Relaxed structures: P-421c Pd4Se(100) on Fd-3m Si(100)

1 cell of Pd4Se(100) on 2 of Si(100), with [001] along [001]; the film is strained by +3.4% and −4.3% in the plane and +0.9% along its normal. The learned potential PET-MAD placed the film on the substrate, for up to three pairs of terminations. DFT then relaxed up to 6 Å on each side of the interface, with the rest of the substrate held and the rest of the film rigid, and the same atoms of each slab alone.

The interface (4 H, 20 Pd, 5 Se and 34 Si atoms), relaxed in r2SCAN+rVV10:
63
Lattice="3.8403 3.8403 0 -3.8403 3.8403 0 0 0 50.4" pbc="T T F"
H -1.918 5.5 7.077
H 1.923 5.5 7.077
H -1.926 3.691 8.227
H 1.915 3.691 8.227
Si -1.92 2.223 8.45
Si 1.92 2.223 8.45
Si -0.001 1.895 9.742
Si -0.001 5.736 9.742
Si 0 3.818 11.098
Si 0 7.658 11.098
Si -1.921 3.842 12.454
Si 1.92 3.842 12.454
Si -1.92 1.92 13.809
Si 1.92 1.92 13.809
Si 0 1.92 15.166
Si 0 5.76 15.166
Si 0 0 16.524
Si 0 3.84 16.524
Si -1.92 3.84 17.882
Si 1.92 3.84 17.882
Si -1.92 1.92 19.24
Si 1.92 1.92 19.24
Si 0 1.92 20.598
Si 0 5.76 20.598
Si 0 0 21.955
Si 0 3.84 21.955
Si -1.92 3.84 23.313
Si 1.92 3.84 23.313
Si -1.92 1.92 24.671
Si 1.92 1.92 24.671
Si 0.003 1.958 26.04
Si -0.002 5.707 26.01
Si -0.009 7.665 27.274
Si -0.004 3.851 27.456
Si -2.057 3.695 28.729
Si 2.058 3.734 28.75
Pd 0.003 3.995 29.963
Pd 0.008 0.791 30.25
Si -1.81 5.796 30.275
Si 1.8 5.835 30.356
Pd -0.066 6.093 31.749
Pd -1.713 3.917 32.127
Pd 0.937 2.697 32.274
Pd 2.458 4.951 32.53
Se -3.515 3.591 33.825
Pd 0.164 4.944 34.214
Pd -1.434 2.678 34.796
Se 0.968 2.903 35.299
Pd 0.554 0.595 36.132
Pd -0.895 5.845 36.595
Pd 1.758 4.661 36.836
Pd -0.557 3.131 37.381
Se 0.915 6.689 38.045
Pd 1.193 1.385 38.724
Pd 2.75 3.704 39.262
Pd 0.093 4.859 39.467
Pd -1.479 2.617 39.989
Se 0.958 2.831 40.713
Pd -3.227 4.386 41.503
Pd -0.867 5.911 41.904
Pd 1.707 4.706 42.106
Pd -0.667 3.238 42.518
Se 0.943 6.657 43.365

The strained slab of P-421c Pd4Se(100) alone (20 Pd and 5 Se atoms), relaxed in r2SCAN+rVV10:
25
Lattice="3.8403 3.8403 0 -3.8403 3.8403 0 0 0 25.6" pbc="T T F"
Pd 0.544 0.665 6.574
Pd -0.981 5.836 7.202
Pd 1.738 4.529 7.387
Pd -0.458 3.036 7.626
Se -2.803 2.847 8.223
Pd 1.127 1.353 9.146
Pd 2.799 3.599 9.675
Pd 0.041 4.839 9.806
Pd -1.516 2.541 10.345
Se 0.883 2.864 11.043
Pd -3.196 4.322 11.748
Pd -0.895 5.838 12.235
Pd 1.758 4.655 12.476
Pd -0.557 3.124 13.021
Se 0.914 6.682 13.685
Pd 1.192 1.379 14.364
Pd 2.75 3.697 14.903
Pd 0.092 4.853 15.107
Pd -1.48 2.611 15.629
Se 0.958 2.825 16.353
Pd -3.228 4.38 17.143
Pd -0.868 5.905 17.544
Pd 1.707 4.7 17.747
Pd -0.668 3.232 18.158
Se 0.942 6.651 19.005
